Relaxed structures from a DFT study of HCOOH adsorbed on α-quartz SiO2(0001) with 9.7 geminal silanols per nm²

They can include metastable forms and reference structures, such as a clean host or a free molecule. Learned potentials proposed many of the starting structures, and made any amorphous part.

A slab (CH30O86Si35), relaxed in r2SCAN+rVV10 with the first 56 atoms held:
152
Lattice="12.8783 0 0 -6.4392 11.153 0 0 0 26" pbc="T T F"
O 4.898 0.035 5
H 0.004 0.703 5.009
O 0.299 1.628 5
H 8.283 2.296 5.009
O 8.578 3.221 5
H 3.683 3.89 5.009
O 3.978 4.815 5
H -0.916 5.483 5.009
O -0.621 6.408 5
H 7.363 7.076 5.009
O 7.658 8.001 5
H 2.764 8.669 5.009
O 3.058 9.595 5
H -1.836 10.263 5.009
H 6.634 0.006 5.192
H 2.035 1.599 5.192
H 10.314 3.192 5.192
H 5.714 4.786 5.192
H 1.115 6.379 5.192
H -3.485 7.972 5.192
H 4.794 9.565 5.192
O 7.541 0.274 5.441
O 2.942 1.867 5.441
O -1.658 3.46 5.441
O 6.621 5.053 5.441
O 2.022 6.647 5.441
O -2.578 8.24 5.441
O 5.701 9.833 5.441
Si 4.106 0.968 6.098
Si -0.493 2.562 6.098
Si 7.786 4.155 6.098
Si 3.187 5.748 6.098
Si -1.413 7.341 6.098
Si 6.866 8.935 6.098
Si 2.267 10.528 6.098
O 9.677 0.513 6.697
O 5.077 2.107 6.697
O 0.478 3.7 6.697
O 8.757 5.293 6.697
O 4.157 6.887 6.697
O -0.442 8.48 6.697
O -5.042 10.073 6.697
O -0.869 1.538 7.291
O 7.41 3.131 7.291
O 2.81 4.724 7.291
O -1.789 6.317 7.291
O 6.49 7.911 7.291
O 1.891 9.504 7.291
O -2.709 11.097 7.291
Si 10.744 0.739 7.89
Si 6.144 2.333 7.89
Si 1.545 3.926 7.89
Si -3.054 5.519 7.89
Si 5.224 7.113 7.89
Si 0.625 8.706 7.89
Si -3.974 10.299 7.89
O 6.6 0.914 8.498
O 2.028 2.51 8.486
O 10.304 4.09 8.455
O 5.698 5.695 8.492
O 1.109 7.296 8.501
O -3.499 8.879 8.486
O 4.782 10.472 8.481
O 10.045 1.563 9.085
O 5.467 3.168 9.097
O 0.865 4.764 9.088
O 9.149 6.349 9.099
O 4.548 7.946 9.097
O -0.063 9.549 9.093
O -4.646 11.14 9.099
Si 1.757 1.484 9.706
Si 9.999 3.065 9.663
Si 5.414 4.661 9.701
Si 0.828 6.252 9.705
Si -3.768 7.846 9.699
Si 4.507 9.442 9.693
Si -0.099 11.038 9.717
O 8.533 3.298 10.292
O 4.915 0.109 10.448
O 0.302 1.715 10.371
O 3.956 4.862 10.363
O -0.637 6.461 10.35
O 7.655 8.058 10.368
O 3.054 9.644 10.366
O 7.499 0.12 10.82
O 2.9 1.72 10.825
O -1.765 3.292 10.802
O 6.539 4.892 10.843
O 1.957 6.47 10.845
O -2.631 8.079 10.824
O 5.647 9.682 10.814
Si 4.171 1.044 11.546
Si -0.443 2.653 11.46
Si 7.86 4.2 11.45
Si 3.249 5.763 11.504
Si -1.334 7.382 11.48
Si 6.939 8.991 11.477
Si 2.354 10.583 11.481
O 0.543 3.836 11.931
O 9.863 0.519 11.989
O 8.929 5.289 11.969
O 4.32 6.844 12.037
O -0.25 8.461 11.989
O -4.873 10.085 12
O 5.207 2.142 12.117
O 7.475 3.309 12.738
O 3.682 0.204 12.842
O -0.873 1.812 12.769
O 2.797 4.887 12.788
O -1.776 6.527 12.777
O 6.488 8.149 12.778
O 1.908 9.744 12.788
Si 1.476 4.063 13.237
Si 10.791 0.882 13.269
Si 6.24 2.454 13.33
Si -3.031 5.63 13.262
Si 5.256 7.24 13.298
Si 0.669 8.826 13.274
Si -3.921 10.331 13.285
O 1.845 2.615 13.812
O -3.06 9.082 13.855
O 6.939 1.163 14.009
O -2.307 4.381 13.988
O 6.035 6.025 14.027
O 1.417 7.592 14
O 5.12 10.786 13.96
H 6.531 0.281 14.136
H -3.479 8.236 14.122
H 10.166 3.51 14.171
H 5.676 5.138 14.239
H 1.016 6.712 14.17
H -1.223 9.516 14.22
H 4.711 9.921 14.161
H 8.912 1.527 14.299
O 9.862 1.74 14.31
H -0.297 4.817 14.348
O 0.652 5.022 14.285
H 7.978 6.376 14.261
O 8.939 6.541 14.275
H 3.385 7.968 14.285
O 4.342 8.152 14.304
O -0.27 9.721 14.276
H -5.823 11.017 14.295
O 5.528 3.423 14.433
H 2.475 2.438 14.531
O -4.877 10.89 14.495
H 4.894 3.016 15.051
O 3.617 2.05 15.803
H 2.112 0.196 15.92
O 2.545 0.361 16.82
C 3.401 1.335 16.773
H 3.936 1.465 17.721

A slab (CH30O86Si35), relaxed in r2SCAN+rVV10 with the first 56 atoms held:
152
Lattice="12.8783 0 0 -6.4392 11.153 0 0 0 26" pbc="T T F"
O 4.898 0.035 5
H 0.004 0.703 5.009
O 0.299 1.628 5
H 8.283 2.296 5.009
O 8.578 3.221 5
H 3.683 3.89 5.009
O 3.978 4.815 5
H -0.916 5.483 5.009
O -0.621 6.408 5
H 7.363 7.076 5.009
O 7.658 8.001 5
H 2.764 8.669 5.009
O 3.058 9.595 5
H -1.836 10.263 5.009
H 6.634 0.006 5.192
H 2.035 1.599 5.192
H 10.314 3.192 5.192
H 5.714 4.786 5.192
H 1.115 6.379 5.192
H -3.485 7.972 5.192
H 4.794 9.565 5.192
O 7.541 0.274 5.441
O 2.942 1.867 5.441
O -1.658 3.46 5.441
O 6.621 5.053 5.441
O 2.022 6.647 5.441
O -2.578 8.24 5.441
O 5.701 9.833 5.441
Si 4.106 0.968 6.098
Si -0.493 2.562 6.098
Si 7.786 4.155 6.098
Si 3.187 5.748 6.098
Si -1.413 7.341 6.098
Si 6.866 8.935 6.098
Si 2.267 10.528 6.098
O 9.677 0.513 6.697
O 5.077 2.107 6.697
O 0.478 3.7 6.697
O 8.757 5.293 6.697
O 4.157 6.887 6.697
O -0.442 8.48 6.697
O -5.042 10.073 6.697
O -0.869 1.538 7.291
O 7.41 3.131 7.291
O 2.81 4.724 7.291
O -1.789 6.317 7.291
O 6.49 7.911 7.291
O 1.891 9.504 7.291
O -2.709 11.097 7.291
Si 10.744 0.739 7.89
Si 6.144 2.333 7.89
Si 1.545 3.926 7.89
Si -3.054 5.519 7.89
Si 5.224 7.113 7.89
Si 0.625 8.706 7.89
Si -3.974 10.299 7.89
O 6.617 0.913 8.486
O 2.015 2.505 8.486
O 10.296 4.1 8.487
O 5.697 5.694 8.487
O 1.098 7.286 8.487
O -3.491 8.88 8.478
O 4.778 10.473 8.483
O 10.061 1.575 9.094
O 5.467 3.168 9.096
O 0.861 4.758 9.093
O 9.147 6.356 9.095
O 4.549 7.949 9.098
O -0.056 9.54 9.094
O -4.653 11.13 9.097
Si 1.742 1.473 9.698
Si 10.024 3.069 9.701
Si 5.426 4.662 9.701
Si 0.817 6.252 9.696
Si -3.768 7.853 9.694
Si 4.51 9.444 9.7
Si -0.099 11.033 9.696
O 4.885 0.087 10.364
O 0.289 1.677 10.371
O 8.576 3.289 10.382
O 3.971 4.87 10.371
O -0.638 6.46 10.365
O 7.657 8.075 10.357
O 3.055 9.652 10.372
O 7.478 0.112 10.822
O 2.882 1.71 10.82
O -1.712 3.299 10.822
O 6.563 4.9 10.826
O 1.953 6.479 10.824
O -2.63 8.089 10.819
O 5.651 9.69 10.818
Si 4.181 1.024 11.479
Si -0.416 2.613 11.486
Si 7.864 4.223 11.496
Si 3.252 5.798 11.484
Si -1.336 7.399 11.483
Si 6.944 8.993 11.482
Si 2.343 10.589 11.48
O 9.844 0.537 11.986
O 5.254 2.117 11.98
O 0.655 3.703 11.993
O 8.92 5.323 12.016
O 4.304 6.903 12
O -0.253 8.485 11.982
O -4.873 10.074 12.029
O 3.738 0.192 12.79
O -0.864 1.778 12.797
O 7.411 3.378 12.799
O 2.817 4.961 12.796
O -1.778 6.567 12.794
O 6.476 8.121 12.753
O 1.904 9.754 12.795
Si 10.758 0.884 13.28
Si 6.163 2.467 13.277
Si 1.565 4.062 13.287
Si -3.021 5.661 13.299
Si 5.252 7.222 13.275
Si 0.654 8.845 13.276
Si -3.94 10.438 13.305
O 6.905 1.216 13.985
O 2.301 2.817 14.009
O -2.252 4.396 13.96
O 5.967 5.971 13.998
O 1.412 7.597 13.982
O -3.167 9.196 13.997
O 5.042 10.774 13.992
H 6.495 0.349 14.177
H 1.899 1.942 14.189
H 10.207 3.542 14.18
H 5.558 5.097 14.167
H 1.002 6.727 14.171
H 3.33 7.911 14.216
H 4.619 9.915 14.154
O 1.599 0.203 14.317
H 8.887 1.593 14.285
O 9.842 1.78 14.296
H 4.278 3.158 14.278
O 5.232 3.355 14.29
H -0.312 4.782 14.271
O 0.644 4.973 14.287
O 4.29 8.078 14.32
H -3.632 8.411 14.338
H -1.228 9.534 14.277
O -0.272 9.729 14.291
H 8.013 6.397 14.36
O 8.975 6.52 14.364
H -5.773 11.095 14.39
O 7.113 8.591 15.547
H 4.881 8.167 16.011
C 6.606 8.547 16.644
O 5.328 8.299 16.881
H 7.154 8.711 17.581

A slab (CH30O86Si35), relaxed in r2SCAN+rVV10 with the first 56 atoms held:
152
Lattice="12.8783 0 0 -6.4392 11.153 0 0 0 26" pbc="T T F"
O 4.898 0.035 5
H 0.004 0.703 5.009
O 0.299 1.628 5
H 8.283 2.296 5.009
O 8.578 3.221 5
H 3.683 3.89 5.009
O 3.978 4.815 5
H -0.916 5.483 5.009
O -0.621 6.408 5
H 7.363 7.076 5.009
O 7.658 8.001 5
H 2.764 8.669 5.009
O 3.058 9.595 5
H -1.836 10.263 5.009
H 6.634 0.006 5.192
H 2.035 1.599 5.192
H 10.314 3.192 5.192
H 5.714 4.786 5.192
H 1.115 6.379 5.192
H -3.485 7.972 5.192
H 4.794 9.565 5.192
O 7.541 0.274 5.441
O 2.942 1.867 5.441
O -1.658 3.46 5.441
O 6.621 5.053 5.441
O 2.022 6.647 5.441
O -2.578 8.24 5.441
O 5.701 9.833 5.441
Si 4.106 0.968 6.098
Si -0.493 2.562 6.098
Si 7.786 4.155 6.098
Si 3.187 5.748 6.098
Si -1.413 7.341 6.098
Si 6.866 8.935 6.098
Si 2.267 10.528 6.098
O 9.677 0.513 6.697
O 5.077 2.107 6.697
O 0.478 3.7 6.697
O 8.757 5.293 6.697
O 4.157 6.887 6.697
O -0.442 8.48 6.697
O -5.042 10.073 6.697
O -0.869 1.538 7.291
O 7.41 3.131 7.291
O 2.81 4.724 7.291
O -1.789 6.317 7.291
O 6.49 7.911 7.291
O 1.891 9.504 7.291
O -2.709 11.097 7.291
Si 10.744 0.739 7.89
Si 6.144 2.333 7.89
Si 1.545 3.926 7.89
Si -3.054 5.519 7.89
Si 5.224 7.113 7.89
Si 0.625 8.706 7.89
Si -3.974 10.299 7.89
O 6.603 0.91 8.49
O 2.022 2.515 8.506
O 10.29 4.095 8.482
O 5.697 5.693 8.484
O 1.097 7.285 8.478
O -3.495 8.884 8.493
O 4.795 10.469 8.464
O 10.07 1.567 9.099
O 5.464 3.167 9.095
O 0.858 4.769 9.091
O 9.159 6.359 9.101
O 4.534 7.943 9.088
O -0.052 9.537 9.099
O -4.659 11.137 9.09
Si 1.745 1.472 9.71
Si 10.024 3.064 9.697
Si 5.424 4.661 9.696
Si 0.828 6.263 9.7
Si -3.762 7.853 9.708
Si 4.494 9.443 9.673
Si -0.106 11.031 9.704
O 3.032 9.678 10.308
O 4.879 0.066 10.381
O 0.29 1.683 10.381
O 8.565 3.257 10.363
O 3.973 4.867 10.374
O -0.609 6.498 10.4
O 7.655 8.058 10.37
O 7.47 0.124 10.827
O 2.88 1.681 10.846
O -1.712 3.312 10.814
O 6.569 4.895 10.812
O 1.98 6.503 10.807
O -2.63 8.097 10.84
O 5.617 9.662 10.812
Si 4.169 0.978 11.513
Si -0.417 2.629 11.486
Si 7.86 4.198 11.473
Si 3.271 5.817 11.478
Si -1.323 7.429 11.517
Si 6.922 8.991 11.469
Si 2.349 10.594 11.451
O 9.856 0.539 11.956
O 5.238 2.063 12.036
O 0.657 3.719 11.992
O 8.945 5.282 11.969
O 4.346 6.907 11.98
O -4.913 10.114 11.965
O -0.277 8.524 12.065
O 1.95 9.723 12.745
O 3.706 0.119 12.807
O -0.882 1.808 12.799
O 7.401 3.373 12.783
O 2.815 4.998 12.793
O -1.797 6.575 12.806
O 6.497 8.164 12.79
Si 10.744 0.896 13.265
Si 6.168 2.461 13.303
Si 1.571 4.088 13.282
Si -3.044 5.658 13.269
Si 5.25 7.256 13.28
Si 0.71 8.856 13.317
Si -4.054 10.475 13.285
O 6.936 1.243 14.034
O 2.321 2.85 14.001
O -2.32 4.422 14.017
O 5.998 6.002 13.98
O 1.435 7.575 13.989
H -3.837 8.257 14.035
O 5.046 10.801 13.983
O 1.5 0.32 14.233
H 6.573 0.351 14.235
H 1.902 1.978 14.171
H 10.155 3.544 14.178
H 5.59 5.133 14.173
H 7.926 6.337 14.24
O 8.874 6.568 14.237
H 1.011 6.715 14.184
O -3.569 9.197 14.155
H 4.642 9.932 14.173
H 0.55 0.109 14.284
H 8.855 1.588 14.265
O 9.81 1.789 14.267
H 4.291 3.192 14.285
O 5.247 3.377 14.299
H -0.311 4.792 14.286
O 0.643 4.982 14.29
H 3.377 7.94 14.295
O 4.33 8.145 14.296
O -0.068 9.802 14.381
H -0.552 9.371 15.124
H -3.331 9.171 15.821
O -1.121 8.557 16.476
O -3.311 8.99 16.8
C -2.115 8.605 17.173
H -2.101 8.316 18.232

A slab (CH30O86Si35), relaxed in r2SCAN+rVV10 with the first 56 atoms held:
152
Lattice="12.8783 0 0 -6.4392 11.153 0 0 0 26" pbc="T T F"
O 4.898 0.035 5
H 0.004 0.703 5.009
O 0.299 1.628 5
H 8.283 2.296 5.009
O 8.578 3.221 5
H 3.683 3.89 5.009
O 3.978 4.815 5
H -0.916 5.483 5.009
O -0.621 6.408 5
H 7.363 7.076 5.009
O 7.658 8.001 5
H 2.764 8.669 5.009
O 3.058 9.595 5
H -1.836 10.263 5.009
H 6.634 0.006 5.192
H 2.035 1.599 5.192
H 10.314 3.192 5.192
H 5.714 4.786 5.192
H 1.115 6.379 5.192
H -3.485 7.972 5.192
H 4.794 9.565 5.192
O 7.541 0.274 5.441
O 2.942 1.867 5.441
O -1.658 3.46 5.441
O 6.621 5.053 5.441
O 2.022 6.647 5.441
O -2.578 8.24 5.441
O 5.701 9.833 5.441
Si 4.106 0.968 6.098
Si -0.493 2.562 6.098
Si 7.786 4.155 6.098
Si 3.187 5.748 6.098
Si -1.413 7.341 6.098
Si 6.866 8.935 6.098
Si 2.267 10.528 6.098
O 9.677 0.513 6.697
O 5.077 2.107 6.697
O 0.478 3.7 6.697
O 8.757 5.293 6.697
O 4.157 6.887 6.697
O -0.442 8.48 6.697
O -5.042 10.073 6.697
O -0.869 1.538 7.291
O 7.41 3.131 7.291
O 2.81 4.724 7.291
O -1.789 6.317 7.291
O 6.49 7.911 7.291
O 1.891 9.504 7.291
O -2.709 11.097 7.291
Si 10.744 0.739 7.89
Si 6.144 2.333 7.89
Si 1.545 3.926 7.89
Si -3.054 5.519 7.89
Si 5.224 7.113 7.89
Si 0.625 8.706 7.89
Si -3.974 10.299 7.89
O 6.598 0.911 8.494
O 2.025 2.507 8.481
O 10.29 4.095 8.482
O 5.704 5.696 8.484
O 1.102 7.287 8.484
O -3.5 8.88 8.487
O 4.78 10.472 8.481
O 10.063 1.571 9.096
O 5.468 3.17 9.095
O 0.867 4.761 9.094
O 9.15 6.351 9.097
O 4.545 7.947 9.096
O -0.053 9.541 9.098
O -4.655 11.137 9.093
Si 1.751 1.479 9.697
Si 10.021 3.066 9.698
Si 5.43 4.664 9.696
Si 0.828 6.255 9.698
Si -3.767 7.846 9.698
Si 4.51 9.443 9.696
Si -0.098 11.032 9.711
O 4.897 0.071 10.415
O 0.302 1.706 10.371
O 8.567 3.271 10.375
O 3.975 4.875 10.362
O -0.626 6.467 10.365
O 7.653 8.042 10.365
O 3.063 9.659 10.377
O 7.496 0.127 10.816
O 2.895 1.709 10.815
O -1.718 3.309 10.816
O 6.567 4.896 10.824
O 1.969 6.491 10.821
O -2.627 8.084 10.82
O 5.658 9.68 10.811
Si 4.171 1.019 11.51
Si -0.409 2.645 11.48
Si 7.862 4.208 11.489
Si 3.269 5.806 11.478
Si -1.328 7.4 11.485
Si 6.952 8.989 11.472
Si 2.356 10.604 11.484
O 9.863 0.545 11.993
O 5.238 2.114 12.019
O 0.635 3.766 11.979
O 8.934 5.298 12
O 4.337 6.899 11.991
O -0.251 8.488 11.992
O -4.84 10.075 11.967
O 3.693 0.213 12.83
O -0.847 1.799 12.783
O 7.408 3.379 12.8
O 2.828 4.956 12.781
O -1.775 6.555 12.787
O 6.502 8.167 12.789
O 1.905 9.776 12.795
Si 10.788 0.899 13.28
Si 6.161 2.478 13.3
Si 1.536 4.121 13.283
Si -3.017 5.648 13.283
Si 5.251 7.265 13.28
Si 0.661 8.864 13.28
Si -3.924 10.354 13.277
O -3.078 9.113 13.886
O 6.9 1.235 14.022
O 2.183 2.843 14.039
O -2.271 4.407 13.997
O 5.99 6.021 14.002
O 1.41 7.628 14.005
O 5.094 10.791 13.976
H 6.499 0.357 14.19
H 10.213 3.537 14.207
H 5.582 5.152 14.189
H 0.997 6.755 14.182
H -3.495 8.267 14.153
H -1.227 9.55 14.246
H 4.682 9.922 14.16
H -5.879 10.985 14.161
H 8.908 1.587 14.284
O 9.863 1.774 14.308
H 4.292 3.201 14.309
O 5.245 3.389 14.308
H -0.309 4.826 14.328
O 0.632 5.067 14.263
H 7.993 6.378 14.289
O 8.95 6.55 14.303
H 3.373 7.984 14.273
O 4.329 8.174 14.281
O -0.275 9.761 14.279
O -4.933 10.962 14.411
H 1.574 2.384 14.654
O 0.195 2.206 15.795
H 1.255 0.134 16.079
C 0.152 1.493 16.777
O 0.801 0.359 16.932
H -0.452 1.733 17.661
